Relaxed structures: MgBi2F12

In MgBi2F12, one F atom in 24 (site 4 of 6) was replaced by O or Cl. All runs used one cell of 30 atoms, in which the atoms and the lattice relaxed.

MgBi2F12 (P-1), relaxed in r2SCAN+D3(BJ):
{"group": "P-1", "cell": {"a": 5.035, "b": 5.452, "c": 8.666, "alpha": 74.03, "beta": 89.46, "gamma": 63.33}, "sites": [["Bi", "2i", 0.2672, 0.5154, 0.7292], ["F", "2i", 0.0038, 0.7424, 0.8745], ["F", "2i", 0.047, 0.2511, 0.4575], ["F", "2i", 0.0672, 0.2562, 0.8075], ["F", "2i", 0.4402, 0.7545, 0.0611], ["F", "2i", 0.4484, 0.7504, 0.3787], ["F", "2i", 0.4676, 0.7576, 0.712], ["Mg", "1a", 0, 0, 0]]}

MgBi2F12 (P-1), relaxed in r2SCAN+D3(BJ)-ATM:
{"group": "P-1", "cell": {"a": 5.044, "b": 5.456, "c": 8.682, "alpha": 74.03, "beta": 89.44, "gamma": 63.3}, "sites": [["Bi", "2i", 0.2676, 0.515, 0.7296], ["F", "2i", 0.0047, 0.7423, 0.8747], ["F", "2i", 0.0465, 0.2518, 0.4565], ["F", "2i", 0.068, 0.2559, 0.8081], ["F", "2i", 0.4395, 0.7547, 0.0613], ["F", "2i", 0.4487, 0.7505, 0.3784], ["F", "2i", 0.4673, 0.7574, 0.712], ["Mg", "1a", 0, 0, 0]]}

O substituting for F (site 4 of 6) in MgBi2F12 (P-1), 1 in 24, spin-polarized, relaxed in r2SCAN+D3(BJ):
30
Lattice="-2.6061 4.8887 -0.031 -2.3283 -2.2003 8.2654 7.5045 4.8532 -0.0464" pbc="T T T"
Mg -2.602 4.885 -0.03
Mg 2.415 4.92 -0.036
O 4.134 3.781 0.389
F -0.968 3.864 0.474
F 0.61 1.605 1.007
F 3.116 6.409 1.044
F 6.574 4.143 1.55
F 1.497 4.14 1.55
Bi -0.142 3.096 2.206
Bi 4.93 3.072 2.213
F 0.702 6.827 2.279
F -1.746 1.967 2.359
F -0.912 4.675 3.098
F 4.175 4.639 3.161
F 0.888 2.452 3.746
F 3.345 7.318 3.724
F 1.682 5.095 4.438
F -0.798 0.238 4.47
F 3.454 2.835 5.102
F -1.6 2.882 5.12
F 1.846 0.721 5.809
F 4.325 5.555 5.862
Bi 2.71 4.437 5.973
Bi -2.361 4.488 5.97
F -3.985 3.43 6.643
F 1.048 3.423 6.628
F -0.487 1.098 7.212
F 1.968 5.936 7.169
F 3.518 3.641 7.712
F -1.512 3.772 7.72

O substituting for F (site 4 of 6) in MgBi2F12 (P-1), 1 in 24, spin-polarized, relaxed in rVV10:
30
Lattice="-2.6315 4.9427 -0.0248 -2.3595 -2.2182 8.3503 7.5707 4.903 -0.0538" pbc="T T T"
Mg -2.625 4.936 -0.023
Mg 2.439 4.976 -0.031
O 4.186 3.823 0.356
F -0.965 3.904 0.455
F 0.645 1.611 1.01
F 3.172 6.468 1.049
F 1.545 4.194 1.591
F 6.667 4.2 1.581
Bi -0.14 3.125 2.238
Bi 4.97 3.109 2.231
F 0.687 6.884 2.308
F -1.776 1.969 2.397
F -0.927 4.743 3.145
F 4.197 4.712 3.197
F 0.908 2.466 3.815
F 3.377 7.393 3.786
F -0.829 0.262 4.491
F 1.67 5.167 4.453
F 3.478 2.848 5.138
F -1.622 2.899 5.168
F 1.869 0.752 5.86
F 4.366 5.633 5.917
Bi -2.397 4.545 6.029
Bi 2.717 4.488 6.022
F -1.434 -1.481 6.721
F 1.011 3.45 6.671
F 1.944 6.012 7.247
F -0.526 1.127 7.297
F 3.521 3.669 7.813
F -1.543 3.824 7.831

O substituting for F (site 4 of 6) in MgBi2F12 (P-1), 1 in 24, spin-polarized, relaxed in r2SCAN+D3(BJ)-ATM:
30
Lattice="-2.6106 4.8911 -0.0309 -2.3293 -2.1995 8.2784 7.5171 4.8554 -0.0428" pbc="T T T"
Mg -2.606 4.887 -0.03
Mg 2.418 4.922 -0.034
O 4.138 3.783 0.393
F -0.972 3.867 0.476
F 0.607 1.606 1.007
F 3.117 6.412 1.046
F 1.496 4.142 1.549
F 6.584 4.144 1.551
Bi -0.144 3.098 2.207
Bi 4.938 3.074 2.216
F 0.706 6.831 2.286
F -1.747 1.969 2.362
F -0.912 4.677 3.102
F 4.186 4.642 3.165
F 0.889 2.455 3.746
F 3.351 7.323 3.726
F -0.796 0.238 4.485
F 1.689 5.098 4.454
F 3.46 2.838 5.116
F -1.603 2.886 5.132
F 1.85 0.722 5.82
F 4.333 5.557 5.875
Bi 2.718 4.44 5.989
Bi -2.362 4.491 5.984
F 1.056 3.427 6.646
F -3.987 3.434 6.659
F -0.482 1.1 7.226
F 1.978 5.941 7.185
F 3.529 3.643 7.726
F -1.509 3.775 7.733

Cl substituting for F (site 4 of 6) in MgBi2F12 (P-1), 1 in 24, relaxed in r2SCAN+D3(BJ):
30
Lattice="-2.6884 4.9288 -0.0776 -2.2104 -2.1958 8.3004 7.719 4.8817 0.13" pbc="T T T"
Mg 0 0.021 0.062
Cl 4.419 3.695 0.254
F -1.021 3.916 0.467
F 0.617 1.64 1.028
F 3.179 6.305 1.238
F 1.455 4.179 1.511
F 4.202 8.992 1.729
Bi -0.184 3.142 2.192
F -1.744 1.952 2.345
Bi 2.515 7.932 2.377
F 0.883 6.84 2.63
F -0.929 4.743 3.064
F 4.445 4.597 3.359
F 0.886 2.543 3.723
F 3.56 7.336 3.919
F -0.745 0.24 4.476
F 1.95 5.135 4.644
F -1.612 2.955 5.058
F 3.659 2.839 5.384
F 1.924 0.727 5.764
Bi -2.375 4.552 5.928
F 4.613 5.636 5.974
Bi 3.008 4.519 6.175
F -1.287 -1.425 6.731
F 1.271 3.59 6.819
F -0.389 1.178 7.17
F 2.287 6.043 7.352
F -1.501 3.769 7.65
F 3.908 3.817 7.906
Mg 0.105 2.836 8.258

Cl substituting for F (site 4 of 6) in MgBi2F12 (P-1), 1 in 24, relaxed in rVV10:
30
Lattice="-2.7065 4.9859 -0.0722 -2.2455 -2.222 8.3757 7.777 4.9415 0.1144" pbc="T T T"
Mg 0.006 0.018 0.064
Cl 4.462 3.744 0.214
F -1.01 3.958 0.45
F 0.66 1.642 1.037
F 3.227 6.367 1.232
F 1.515 4.226 1.55
F 4.26 9.115 1.749
Bi -0.173 3.17 2.227
F -1.768 1.956 2.384
Bi 2.53 8.026 2.399
F 0.861 6.905 2.645
F -0.929 4.813 3.111
F 4.453 4.671 3.387
F 0.911 2.555 3.797
F 3.595 7.418 3.978
F -0.775 0.258 4.478
F 1.925 5.21 4.642
F -1.619 2.975 5.105
F 3.671 2.855 5.4
F 1.94 0.757 5.814
Bi 0.294 -0.376 6.048
F 4.648 5.724 6.004
Bi 3.01 4.577 6.204
F -1.348 -1.456 6.764
F 1.23 3.617 6.848
F -0.444 1.207 7.236
F 2.256 6.127 7.407
F -1.545 3.822 7.757
F 3.916 3.864 7.985
Mg 0.081 2.873 8.331

Cl substituting for F (site 4 of 6) in MgBi2F12 (P-1), 1 in 24, relaxed in r2SCAN+D3(BJ)-ATM:
30
Lattice="-2.6948 4.9313 -0.0785 -2.2081 -2.1941 8.3166 7.7373 4.8842 0.1389" pbc="T T T"
Mg -0.002 0.021 0.061
Cl 4.427 3.695 0.263
F -1.029 3.92 0.469
F 0.611 1.642 1.028
F 3.181 6.306 1.246
F 1.451 4.182 1.508
F 4.209 8.996 1.734
Bi -0.188 3.146 2.192
F -1.748 1.956 2.349
Bi 2.523 7.936 2.384
F 0.89 6.845 2.647
F -0.931 4.747 3.067
F 4.465 4.599 3.37
F 0.885 2.548 3.721
F 3.572 7.341 3.925
F -0.74 0.241 4.495
F 1.965 5.139 4.668
F -1.616 2.958 5.069
F 3.673 2.844 5.406
F 1.933 0.727 5.778
Bi -2.372 4.555 5.944
F 4.629 5.64 5.995
Bi 3.023 4.524 6.2
F -1.278 -1.422 6.752
F 1.286 3.596 6.845
F -0.375 1.181 7.187
F 2.304 6.049 7.376
F -1.492 3.771 7.662
F 3.927 3.819 7.928
Mg 0.114 2.841 8.277
